Relaxed crystal structures

MnOs3 (Pmmm), relaxed in r2SCAN:
{"group": "Pmmm", "cell": {"a": 2.71, "b": 3.807, "c": 5.334}, "sites": [["Mn", "1a", 0, 0, 0], ["Os", "1c", 0, 0, 0.5], ["Os", "2t", 0.5, 0.5, 0.246]]}
